Relaxed structures from a DFT study of these cases:
- Mo(CO)6 adsorbed on a full inhibitor layer of methanesulfonic acid (bound by MeSO3H + NH2* → CH3SO3* + NH3; 3.4 per nm²) on amorphous Si3N4 with 4.3 NH2 and 4.3 NH per nm²
- the reaction [CH3O3S]* + Mo(CO)6 → [CH3O3S]Mo(CO)5* + CO at a full inhibitor layer of methanesulfonic acid (bound by MeSO3H + NH2* → CH3SO3* + NH3; 3.4 per nm²) on amorphous Si3N4 with 4.3 NH2 and 4.3 NH per nm²
- the reaction Mo(CO)6 → MoC6O6(NH2)* (in which the surface's Si-N bond parts, with what it took from the surface in brackets) at a full inhibitor layer of methanesulfonic acid (bound by MeSO3H + NH2* → CH3SO3* + NH3; 3.4 per nm²) on amorphous Si3N4 with 4.3 NH2 and 4.3 NH per nm²
- Mo(CO)6 adsorbed on a full inhibitor layer of methanesulfonic acid (bound by MeSO3H + NH2* → CH3SO3* + NH3; 3.4 per nm²), less one molecule per cell, on amorphous Si3N4 with 4.3 NH2 and 4.3 NH per nm²
- the reaction Mo(CO)6 → Mo(CO)5* + CO at a full inhibitor layer of methanesulfonic acid (bound by MeSO3H + NH2* → CH3SO3* + NH3; 3.4 per nm²), less one molecule per cell, on amorphous Si3N4 with 4.3 NH2 and 4.3 NH per nm²
- the reaction [CH3O3S]* + Mo(CO)6 → [CH3O3S]Mo(CO)5* + CO at a full inhibitor layer of methanesulfonic acid (bound by MeSO3H + NH2* → CH3SO3* + NH3; 3.4 per nm²), less one molecule per cell, on amorphous Si3N4 with 4.3 NH2 and 4.3 NH per nm²
- the reaction Mo(CO)6 → MoC6O6(NH2)* (in which the surface's Si-N bond parts, with what it took from the surface in brackets) at a full inhibitor layer of methanesulfonic acid (bound by MeSO3H + NH2* → CH3SO3* + NH3; 3.4 per nm²), less one molecule per cell, on amorphous Si3N4 with 4.3 NH2 and 4.3 NH per nm²

They can include metastable forms and reference structures, such as a clean host or a free molecule. Learned potentials proposed many of the starting structures, and made any amorphous part.

A slab (C10H32MoN42O18S4Si31), relaxed in r2SCAN+rVV10 with the first 39 atoms held:
138
Lattice="10.7284 0 0 0.5929 10.8538 0 0 0 32.5" pbc="T T F"
H 2.188 4.547 6
H 5.754 2.33 6.18
H 10.494 4.261 6.169
H 3.997 7.335 6.398
H 6.981 8.052 6.418
H 3.483 2.948 6.589
H 6.258 10.457 6.727
H 5.228 4.859 6.786
Si 1.007 4.577 6.898
H 1.956 8.568 7.009
H 10.335 1.802 7.179
N 3.734 6.919 7.282
Si 5.192 1.868 7.478
N 3.711 2.662 7.536
N 8.811 6.255 7.483
H 2.967 10.382 7.474
N 5.474 0.144 7.553
H 8.732 0.884 7.606
H 11.187 8.916 7.608
N 0.959 6.191 7.706
Si 7.428 7.49 7.714
N 8.138 0.096 7.828
Si 4.791 5.75 7.882
Si 2.231 7.385 7.867
N 10.335 8.554 8.019
N 1.193 3.546 8.275
Si 10.277 6.88 8.401
N 3.258 10.443 8.433
Si 10.619 2.415 8.501
N 6.178 6.616 8.522
Si 6.697 0.455 8.707
N 6.376 2.136 8.839
Si 2.889 3.427 8.774
Si 9.291 9.658 8.783
Si 8.696 4.95 8.914
N 7.897 8.588 8.904
N 9.094 3.269 8.985
N 3.942 4.813 9.137
N 2.371 7.853 9.543
Si 2.262 0.796 9.615
N 0.54 1.139 9.557
Si 3.482 9.261 9.637
Si 7.494 3.036 9.831
N 9.802 5.955 9.783
N 7.27 4.743 9.879
N 3.076 2.269 10.002
N 4.98 8.64 10.03
Si 6.637 8.922 10.04
Si 6.423 6.2 10.213
N 9.64 10.514 10.311
N 7.106 10.534 10.354
Si 3.94 5.084 10.83
N 3.42 10.563 10.807
Si 10.518 0.264 10.888
Si 1.968 7.064 11.101
N 7.044 7.59 11.087
N 5.013 6.287 11.233
N 2.313 5.334 11.292
Si 10.034 5.751 11.446
N 7.761 2.479 11.455
Si 8.43 10.309 11.521
Si 3.661 2.449 11.623
N 4.658 3.789 11.644
Si 4.694 7.935 11.639
N 0.963 9.687 11.606
N 11.111 7.052 11.729
N 10.529 4.118 11.825
N 3.029 7.99 12.135
N 4.744 1.249 12.182
N 10.473 1.365 12.254
Si 9.418 2.786 12.305
Si 1.445 4.235 12.332
Si 4.372 10.694 12.261
Si 10.655 8.563 12.421
N 8.977 8.843 12.363
Si 6.444 1.718 12.461
N 8.713 6.006 12.493
Si 7.947 7.494 12.497
N 2.214 2.7 12.578
H 4.899 4.104 12.58
N 5.263 9.265 12.618
Si 2.131 9.35 12.842
N 7.331 0.338 12.88
Si 1.268 1.378 13.178
H 8.595 5.342 13.256
N 2.921 10.832 13.307
H 5.487 9.125 13.595
H 7.684 0.134 13.805
O 6.266 2.738 13.796
N 9.013 3.276 13.889
O 1.33 4.937 13.885
O 7.046 7.557 13.925
N 0.868 8.766 13.867
O 3.754 5.165 14.221
H 9.761 3.716 14.411
H 8.516 2.645 14.502
H 1.044 8.005 14.515
O 0.849 1.814 14.739
S 2.484 5.366 14.871
O 9.561 0.468 15.227
H 9.247 8.895 15.159
O 4.387 2.073 15.257
S 5.797 2.339 15.252
O 8.462 6.205 15.424
O 2.174 6.676 15.365
S 7.526 7.293 15.414
H 5.545 4.633 15.629
O 6.673 1.301 15.731
H 7.712 9.632 15.719
O 4.928 9.811 15.732
S 10.626 1.201 15.844
H 2.567 3.241 15.847
C 8.383 8.779 15.813
H 1.844 10.148 15.944
H 7.207 4.065 15.988
C 6.145 3.845 16.08
C 2.29 4.232 16.193
O 6.332 7.191 16.195
H 1.258 4.268 16.535
C 0.983 0.078 16.652
O 10.313 2.288 16.721
H 8.714 8.668 16.845
C 5.142 9.961 16.842
H 1.86 0.629 16.987
H 2.968 4.568 16.977
H 5.869 3.696 17.123
H 1.027 10.521 17.498
O 7.937 0.248 18.366
O 3.923 2.429 18.527
C 7.433 10.823 18.506
C 4.267 1.343 18.638
Mo 5.477 10.261 18.85
C 6.122 8.315 19.096
C 3.567 9.638 19.244
O 6.485 7.25 19.277
O 2.506 9.281 19.476
C 5.753 10.593 20.855
O 5.899 10.783 21.971

A slab (C10H32MoN42O18S4Si31), relaxed in r2SCAN+rVV10 with the first 39 atoms held:
138
Lattice="10.7284 0 0 0.5929 10.8538 0 0 0 32.5" pbc="T T F"
H 2.188 4.547 6
H 5.754 2.33 6.18
H 10.494 4.261 6.169
H 3.997 7.335 6.398
H 6.981 8.052 6.418
H 3.483 2.948 6.589
H 6.258 10.457 6.727
H 5.228 4.859 6.786
Si 1.007 4.577 6.898
H 1.956 8.568 7.009
H 10.335 1.802 7.179
N 3.734 6.919 7.282
Si 5.192 1.868 7.478
N 3.711 2.662 7.536
N 8.811 6.255 7.483
H 2.967 10.382 7.474
N 5.474 0.144 7.553
H 8.732 0.884 7.606
H 11.187 8.916 7.608
N 0.959 6.191 7.706
Si 7.428 7.49 7.714
N 8.138 0.096 7.828
Si 4.791 5.75 7.882
Si 2.231 7.385 7.867
N 10.335 8.554 8.019
N 1.193 3.546 8.275
Si 10.277 6.88 8.401
N 3.258 10.443 8.433
Si 10.619 2.415 8.501
N 6.178 6.616 8.522
Si 6.697 0.455 8.707
N 6.376 2.136 8.839
Si 2.889 3.427 8.774
Si 9.291 9.658 8.783
Si 8.696 4.95 8.914
N 7.897 8.588 8.904
N 9.094 3.269 8.985
N 3.942 4.813 9.137
N 2.371 7.853 9.543
Si 2.257 0.798 9.613
N 0.536 1.144 9.565
Si 3.473 9.262 9.642
Si 7.485 3.037 9.842
N 9.8 5.963 9.787
N 7.273 4.749 9.891
N 3.08 2.268 10
N 4.971 8.638 9.998
Si 6.618 8.932 10.009
Si 6.411 6.206 10.213
N 7.106 10.533 10.342
N 9.649 10.505 10.303
Si 3.943 5.081 10.831
N 3.395 10.567 10.812
Si 10.516 0.266 10.898
Si 1.989 7.082 11.11
N 6.983 7.625 11.106
N 5.007 6.287 11.229
N 2.324 5.347 11.292
N 7.743 2.473 11.474
Si 10.051 5.764 11.45
Si 8.439 10.271 11.493
Si 3.661 2.449 11.623
Si 4.748 7.952 11.643
N 0.948 9.693 11.633
N 4.661 3.788 11.657
N 0.404 7.056 11.746
N 10.544 4.128 11.821
N 3.059 8.025 12.128
N 4.732 1.243 12.19
N 10.451 1.38 12.258
Si 9.411 2.808 12.299
Si 1.459 4.245 12.325
N 8.972 8.807 12.343
Si 4.328 10.707 12.276
Si 6.443 1.666 12.473
N 8.728 6.013 12.5
Si 7.932 7.476 12.495
Si 10.652 8.556 12.451
N 2.208 2.702 12.567
H 4.879 4.107 12.6
N 5.197 9.291 12.67
N 7.307 0.26 12.849
Si 2.127 9.355 12.86
H 6.104 9.477 13.073
Si 1.246 1.399 13.18
H 8.528 5.264 13.167
N 2.297 0.001 13.321
H 7.62 0.02 13.782
N 8.973 3.392 13.838
O 6.877 7.479 13.792
O 6.304 2.542 13.919
O 1.397 4.951 13.879
N 0.87 8.77 13.889
O 3.83 5.138 14.236
H 8.293 2.92 14.407
H 9.715 3.77 14.413
H 1.032 8.019 14.549
O 0.803 1.873 14.725
S 2.555 5.369 14.857
O 9.434 0.65 15.244
S 5.627 1.937 15.231
O 4.234 2.261 15.224
O 2.284 6.7 15.329
O 5.99 0.552 15.356
S 7.011 7.454 15.364
H 4.666 7.581 15.355
H 5.451 9.199 15.505
O 10.045 6.023 15.555
O 8.084 8.328 15.737
S 10.549 1.324 15.838
O 7.054 6.083 15.784
C 5.466 8.156 15.818
H 2.497 3.264 15.881
H 1.597 10.171 15.971
H 6.353 3.949 16.202
C 2.296 4.278 16.205
C 6.464 2.893 16.445
H 7.513 2.595 16.471
H 1.268 4.388 16.541
C 10.122 6.36 16.642
C 0.857 0.156 16.65
O 10.298 2.444 16.701
H 1.799 0.642 16.899
H 5.412 8.079 16.904
H 2.998 4.583 16.981
H 5.989 2.656 17.396
H 0.922 10.698 17.549
O 9.181 9.858 18.106
O 2.512 7.977 18.178
C 9.552 8.788 18.241
C 1.451 7.578 18.326
Mo 10.268 6.891 18.622
C 8.342 6.213 18.871
O 7.272 5.838 19.005
C 0.277 5.036 19.093
O 0.706 4.019 19.39
C 10.377 7.385 20.608
O 10.439 7.655 21.716

A slab (C10H32MoN42O18S4Si31), relaxed in r2SCAN+rVV10 with the first 39 atoms held:
138
Lattice="10.7284 0 0 0.5929 10.8538 0 0 0 32.5" pbc="T T F"
H 2.188 4.547 6
H 5.754 2.33 6.18
H 10.494 4.261 6.169
H 3.997 7.335 6.398
H 6.981 8.052 6.418
H 3.483 2.948 6.589
H 6.258 10.457 6.727
H 5.228 4.859 6.786
Si 1.007 4.577 6.898
H 1.956 8.568 7.009
H 10.335 1.802 7.179
N 3.734 6.919 7.282
Si 5.192 1.868 7.478
N 3.711 2.662 7.536
N 8.811 6.255 7.483
H 2.967 10.382 7.474
N 5.474 0.144 7.553
H 8.732 0.884 7.606
H 11.187 8.916 7.608
N 0.959 6.191 7.706
Si 7.428 7.49 7.714
N 8.138 0.096 7.828
Si 4.791 5.75 7.882
Si 2.231 7.385 7.867
N 10.335 8.554 8.019
N 1.193 3.546 8.275
Si 10.277 6.88 8.401
N 3.258 10.443 8.433
Si 10.619 2.415 8.501
N 6.178 6.616 8.522
Si 6.697 0.455 8.707
N 6.376 2.136 8.839
Si 2.889 3.427 8.774
Si 9.291 9.658 8.783
Si 8.696 4.95 8.914
N 7.897 8.588 8.904
N 9.094 3.269 8.985
N 3.942 4.813 9.137
N 2.371 7.853 9.543
Si 2.262 0.796 9.615
N 0.54 1.139 9.557
Si 3.482 9.261 9.637
Si 7.494 3.036 9.831
N 9.802 5.955 9.783
N 7.27 4.743 9.879
N 3.077 2.268 10.001
N 4.98 8.64 10.03
Si 6.637 8.922 10.04
Si 6.423 6.2 10.213
N 9.64 10.514 10.311
N 7.106 10.534 10.354
Si 3.939 5.083 10.83
N 3.42 10.563 10.807
Si 10.518 0.263 10.888
Si 1.968 7.064 11.1
N 7.044 7.59 11.088
N 5.013 6.287 11.233
N 2.313 5.334 11.292
Si 10.034 5.75 11.446
N 7.762 2.478 11.454
Si 8.43 10.309 11.521
Si 3.661 2.449 11.623
N 4.658 3.788 11.643
Si 4.694 7.935 11.64
N 0.963 9.687 11.605
N 11.111 7.051 11.728
N 10.529 4.118 11.825
N 3.029 7.99 12.135
N 4.744 1.249 12.183
N 10.473 1.364 12.254
Si 9.418 2.785 12.306
Si 1.445 4.235 12.331
Si 4.372 10.693 12.261
Si 10.655 8.562 12.42
N 8.977 8.844 12.362
Si 6.445 1.719 12.461
N 8.713 6.006 12.492
Si 7.947 7.495 12.497
N 2.214 2.7 12.578
H 4.9 4.104 12.579
N 5.263 9.264 12.619
Si 2.131 9.35 12.841
N 7.332 0.338 12.881
Si 1.269 1.378 13.178
H 8.597 5.344 13.257
N 2.921 10.831 13.307
H 5.484 9.124 13.597
H 7.685 0.135 13.806
O 6.267 2.744 13.791
N 9.015 3.272 13.891
O 1.329 4.936 13.884
O 7.05 7.558 13.927
N 0.867 8.766 13.866
O 3.752 5.168 14.22
H 9.763 3.714 14.411
H 8.523 2.638 14.505
H 1.042 8.006 14.515
O 0.853 1.815 14.739
S 2.482 5.366 14.87
H 9.255 8.905 15.138
O 9.572 0.463 15.235
O 4.403 2.078 15.268
S 5.811 2.355 15.253
O 8.477 6.214 15.423
O 2.17 6.674 15.367
S 7.54 7.301 15.415
H 5.543 4.649 15.611
O 6.698 1.327 15.735
H 7.726 9.641 15.716
O 4.941 9.823 15.744
S 10.635 1.202 15.848
H 2.568 3.239 15.841
C 8.399 8.788 15.802
H 1.868 10.158 15.946
H 7.213 4.097 15.958
C 6.154 3.87 16.064
C 2.291 4.229 16.19
O 6.351 7.202 16.203
H 1.258 4.262 16.532
C 0.999 0.084 16.655
O 10.322 2.289 16.724
H 8.744 8.678 16.829
C 5.168 9.976 16.852
H 1.872 0.642 16.993
H 2.968 4.563 16.975
H 5.89 3.731 17.112
H 1.045 10.522 17.5
O 7.987 0.239 18.34
O 3.994 2.458 18.524
C 7.482 10.827 18.49
C 4.33 1.369 18.636
Mo 5.523 10.283 18.855
C 6.143 8.329 19.106
O 6.494 7.261 19.292
C 3.61 9.691 19.277
O 2.548 9.355 19.531
C 5.842 10.624 20.853
O 6.006 10.82 21.966

A slab (C10H32MoN42O18S4Si31), relaxed in r2SCAN+rVV10 with the first 39 atoms held:
138
Lattice="10.7284 0 0 0.5929 10.8538 0 0 0 32.5" pbc="T T F"
H 2.188 4.547 6
H 5.754 2.33 6.18
H 10.494 4.261 6.169
H 3.997 7.335 6.398
H 6.981 8.052 6.418
H 3.483 2.948 6.589
H 6.258 10.457 6.727
H 5.228 4.859 6.786
Si 1.007 4.577 6.898
H 1.956 8.568 7.009
H 10.335 1.802 7.179
N 3.734 6.919 7.282
Si 5.192 1.868 7.478
N 3.711 2.662 7.536
N 8.811 6.255 7.483
H 2.967 10.382 7.474
N 5.474 0.144 7.553
H 8.732 0.884 7.606
H 11.187 8.916 7.608
N 0.959 6.191 7.706
Si 7.428 7.49 7.714
N 8.138 0.096 7.828
Si 4.791 5.75 7.882
Si 2.231 7.385 7.867
N 10.335 8.554 8.019
N 1.193 3.546 8.275
Si 10.277 6.88 8.401
N 3.258 10.443 8.433
Si 10.619 2.415 8.501
N 6.178 6.616 8.522
Si 6.697 0.455 8.707
N 6.376 2.136 8.839
Si 2.889 3.427 8.774
Si 9.291 9.658 8.783
Si 8.696 4.95 8.914
N 7.897 8.588 8.904
N 9.094 3.269 8.985
N 3.942 4.813 9.137
N 2.371 7.853 9.543
Si 2.268 0.801 9.615
N 0.547 1.149 9.561
Si 3.481 9.261 9.64
Si 7.487 3.033 9.842
N 9.805 5.955 9.774
N 7.275 4.742 9.895
N 3.08 2.275 10.007
N 4.985 8.656 10.034
Si 6.642 8.918 10.041
Si 6.419 6.2 10.217
N 7.109 10.531 10.343
N 9.642 10.545 10.304
Si 3.939 5.081 10.833
N 3.421 10.569 10.809
Si 10.523 0.277 10.886
Si 1.98 7.061 11.097
N 7.035 7.588 11.105
N 4.996 6.3 11.209
N 2.311 5.328 11.299
Si 10.056 5.747 11.429
N 7.746 2.458 11.48
Si 8.436 10.326 11.503
Si 3.669 2.461 11.628
Si 4.703 7.945 11.639
N 0.966 9.699 11.59
N 4.67 3.796 11.654
N 0.393 7.058 11.709
N 10.532 4.092 11.761
N 3.038 8 12.12
N 4.745 1.255 12.181
N 10.47 1.37 12.268
Si 9.408 2.789 12.296
Si 1.427 4.22 12.317
N 8.982 8.854 12.333
Si 4.379 10.699 12.259
Si 10.662 8.567 12.409
Si 6.435 1.694 12.499
N 8.76 6.024 12.487
Si 7.974 7.5 12.502
N 2.214 2.692 12.586
H 4.937 4.135 12.579
N 5.276 9.278 12.633
Si 2.139 9.351 12.818
N 7.373 0.344 12.903
Si 1.269 1.365 13.166
H 8.553 5.301 13.167
N 2.926 10.831 13.309
H 5.34 9.1 13.633
H 7.766 10.589 13.686
N 0.892 8.757 13.838
O 6.254 2.652 13.896
N 8.988 3.276 13.866
O 1.198 4.88 13.879
O 6.329 5.397 13.914
O 7.262 7.636 14.033
O 3.602 5.032 14.122
H 8.039 3.377 14.177
H 9.674 3.697 14.474
H 1.099 7.99 14.466
O 0.799 1.779 14.741
S 6.23 6.616 14.666
S 2.389 5.307 14.829
O 4.991 7.324 14.771
O 4.97 1.006 15.191
S 5.749 2.205 15.326
O 2.124 6.627 15.319
O 9.9 6.636 15.47
H 7.876 1.173 15.579
O 10.809 10.849 15.779
H 2.494 3.217 15.85
O 5.158 3.342 15.96
C 9.975 7.634 16.037
H 2.816 10.438 15.956
S 0.416 1.075 16.072
C 7.261 1.854 16.165
C 2.224 4.212 16.187
H 7.823 5.872 16.232
O 6.962 9.6 16.23
H 7.794 2.786 16.336
C 6.826 6.298 16.287
C 1.94 0.395 16.625
H 2.699 1.174 16.608
H 1.204 4.252 16.56
C 8.059 9.557 16.572
H 6.121 5.564 16.682
H 2.933 4.556 16.937
H 6.806 7.208 16.878
O 10.697 2.097 16.966
H 6.98 1.409 17.119
Mo 9.938 9.247 17.26
H 1.785 0.045 17.642
C 1.047 8.643 17.963
O 2.017 8.208 18.387
C 9.14 8.03 18.55
C 9.719 10.721 18.69
C 5.242 10.666 18.844
O 6.293 10.437 19.179
O 8.648 7.306 19.304
O 8.916 0.595 19.546

A slab (C4H32N42O12S4Si31), relaxed in r2SCAN+rVV10 with the first 39 atoms held:
125
Lattice="10.7284 0 0 0.5929 10.8538 0 0 0 25" pbc="T T F"
H 2.188 4.547 6
H 5.754 2.33 6.18
H 10.494 4.261 6.169
H 3.997 7.335 6.398
H 6.981 8.052 6.418
H 3.483 2.948 6.589
H 6.258 10.457 6.727
H 5.228 4.859 6.786
Si 1.007 4.577 6.898
H 1.956 8.568 7.009
H 10.335 1.802 7.179
N 3.734 6.919 7.282
Si 5.192 1.868 7.478
N 3.711 2.662 7.536
N 8.811 6.255 7.483
H 2.967 10.382 7.474
N 5.474 0.144 7.553
H 8.732 0.884 7.606
H 11.187 8.916 7.608
N 0.959 6.191 7.706
Si 7.428 7.49 7.714
N 8.138 0.096 7.828
Si 4.791 5.75 7.882
Si 2.231 7.385 7.867
N 10.335 8.554 8.019
N 1.193 3.546 8.275
Si 10.277 6.88 8.401
N 3.258 10.443 8.433
Si 10.619 2.415 8.501
N 6.178 6.616 8.522
Si 6.697 0.455 8.707
N 6.376 2.136 8.839
Si 2.889 3.427 8.774
Si 9.291 9.658 8.783
Si 8.696 4.95 8.914
N 7.897 8.588 8.904
N 9.094 3.269 8.985
N 3.942 4.813 9.137
N 2.371 7.853 9.543
Si 2.26 0.797 9.612
N 0.54 1.145 9.561
Si 3.476 9.261 9.641
Si 7.489 3.036 9.84
N 9.799 5.963 9.786
N 7.274 4.749 9.892
N 3.075 2.27 10.002
N 4.975 8.633 9.999
Si 6.621 8.931 10.014
Si 6.411 6.205 10.215
N 7.104 10.534 10.345
N 9.645 10.526 10.299
Si 3.941 5.078 10.832
N 3.404 10.565 10.808
Si 10.52 0.266 10.89
Si 1.992 7.079 11.109
N 6.977 7.625 11.12
N 5.007 6.282 11.233
N 2.323 5.343 11.301
Si 10.053 5.763 11.448
N 7.75 2.471 11.47
Si 8.437 10.292 11.495
Si 3.657 2.446 11.624
Si 4.751 7.947 11.646
N 0.96 9.69 11.611
N 4.66 3.783 11.652
N 0.405 7.055 11.74
N 10.539 4.126 11.819
N 3.063 8.022 12.123
N 4.734 1.238 12.176
N 10.456 1.374 12.254
Si 9.415 2.801 12.296
Si 1.453 4.242 12.332
N 8.984 8.823 12.309
Si 4.336 10.7 12.273
Si 10.658 8.564 12.435
Si 6.434 1.684 12.465
N 8.736 6.02 12.503
Si 7.952 7.493 12.494
N 2.207 2.702 12.576
H 4.887 4.102 12.592
N 5.2 9.281 12.682
Si 2.132 9.352 12.847
N 7.275 0.262 12.867
H 6.12 9.473 13.051
Si 1.252 1.388 13.181
H 8.522 5.278 13.172
N 2.896 10.847 13.311
H 7.709 0.115 13.774
O 6.275 2.63 13.858
N 8.989 3.354 13.857
O 1.352 4.944 13.89
O 6.989 7.541 13.861
N 0.872 8.778 13.869
O 3.783 5.113 14.262
H 9.757 3.728 14.401
H 8.413 2.78 14.452
H 0.997 8.05 14.561
O 0.813 1.824 14.737
S 2.506 5.353 14.882
O 9.438 0.584 15.147
O 4.229 2.035 15.123
S 5.655 2.133 15.237
O 2.232 6.675 15.365
S 7.449 7.56 15.381
O 8.725 8.206 15.465
H 6.289 9.592 15.637
O 6.379 0.968 15.662
S 10.536 1.221 15.806
H 5.624 4.398 15.815
H 5.221 8.146 15.785
H 2.497 3.229 15.867
O 7.302 6.232 15.896
H 1.587 10.07 15.854
C 6.183 8.587 16.042
C 6.082 3.507 16.238
C 2.257 4.231 16.209
H 7.164 3.614 16.268
H 1.224 4.306 16.543
C 0.807 0.001 16.584
O 10.277 2.296 16.718
H 1.728 0.469 16.925
H 2.941 4.547 16.997
H 6.331 8.601 17.121
H 5.693 3.289 17.232
H 0.817 10.468 17.418

A slab (C4H32N42O12S4Si31), relaxed in r2SCAN+rVV10 with the first 39 atoms held:
125
Lattice="10.7284 0 0 0.5929 10.8538 0 0 0 25" pbc="T T F"
H 2.188 4.547 6
H 5.754 2.33 6.18
H 10.494 4.261 6.169
H 3.997 7.335 6.398
H 6.981 8.052 6.418
H 3.483 2.948 6.589
H 6.258 10.457 6.727
H 5.228 4.859 6.786
Si 1.007 4.577 6.898
H 1.956 8.568 7.009
H 10.335 1.802 7.179
N 3.734 6.919 7.282
Si 5.192 1.868 7.478
N 3.711 2.662 7.536
N 8.811 6.255 7.483
H 2.967 10.382 7.474
N 5.474 0.144 7.553
H 8.732 0.884 7.606
H 11.187 8.916 7.608
N 0.959 6.191 7.706
Si 7.428 7.49 7.714
N 8.138 0.096 7.828
Si 4.791 5.75 7.882
Si 2.231 7.385 7.867
N 10.335 8.554 8.019
N 1.193 3.546 8.275
Si 10.277 6.88 8.401
N 3.258 10.443 8.433
Si 10.619 2.415 8.501
N 6.178 6.616 8.522
Si 6.697 0.455 8.707
N 6.376 2.136 8.839
Si 2.889 3.427 8.774
Si 9.291 9.658 8.783
Si 8.696 4.95 8.914
N 7.897 8.588 8.904
N 9.094 3.269 8.985
N 3.942 4.813 9.137
N 2.371 7.853 9.543
Si 2.272 0.803 9.609
N 0.554 1.158 9.56
Si 3.485 9.259 9.649
Si 7.48 3.041 9.844
N 9.788 5.975 9.788
N 7.277 4.754 9.897
N 3.086 2.278 10.008
N 4.984 8.65 10.017
Si 6.62 8.941 10.023
Si 6.402 6.208 10.211
N 7.118 10.543 10.336
N 9.663 10.55 10.277
Si 3.936 5.069 10.825
N 3.407 10.577 10.808
Si 10.532 0.282 10.88
N 4.976 6.293 11.143
Si 2.022 7.077 11.114
N 6.931 7.645 11.184
N 2.326 5.337 11.321
Si 10.049 5.776 11.446
N 7.727 2.485 11.486
Si 8.461 10.312 11.465
Si 3.652 2.462 11.637
N 0.98 9.709 11.605
N 4.656 3.797 11.682
N 0.425 7.053 11.73
Si 4.807 7.931 11.693
N 10.521 4.131 11.803
N 3.089 8.031 12.125
N 4.727 1.257 12.197
N 10.44 1.382 12.25
N 9.031 8.84 12.244
Si 9.396 2.811 12.29
Si 1.43 4.239 12.333
Si 4.335 10.715 12.269
Si 10.692 8.567 12.401
Si 6.428 1.672 12.486
N 8.735 6.052 12.517
Si 7.991 7.546 12.512
N 2.186 2.699 12.574
H 4.852 4.135 12.625
N 5.223 9.326 12.682
N 7.295 0.256 12.839
Si 2.155 9.352 12.835
H 6.154 9.562 13.006
Si 1.235 1.386 13.171
H 8.558 5.309 13.197
N 2.301 0.001 13.317
H 7.656 0.048 13.761
N 8.964 3.388 13.839
O 5.282 6.687 13.758
O 1.262 4.905 13.905
N 0.893 8.755 13.857
O 6.275 2.511 13.961
O 7.36 7.866 14.049
H 8.238 2.948 14.379
H 9.72 3.69 14.438
O 3.653 4.726 14.403
H 1.068 7.971 14.476
O 0.753 1.806 14.729
S 6.222 7.069 14.779
S 2.418 5.209 14.936
O 9.406 0.51 15.149
H 5.171 9.114 15.173
S 5.648 1.875 15.286
O 4.24 2.125 15.334
O 2.312 6.589 15.326
O 6.087 0.511 15.403
O 6.805 6.039 15.585
S 10.501 1.172 15.791
C 5.521 8.303 15.808
H 1.608 10.056 15.818
H 2.12 3.187 16.066
H 6.312 3.921 16.226
C 1.962 4.229 16.322
H 4.685 7.818 16.312
H 7.536 2.62 16.474
C 6.475 2.873 16.474
H 6.274 8.649 16.511
H 0.926 4.423 16.585
C 1.414 10.836 16.553
O 10.21 2.228 16.719
H 1.737 0.479 16.865
H 2.63 4.532 17.127
H 6.034 2.621 17.437
H 0.868 10.436 17.406
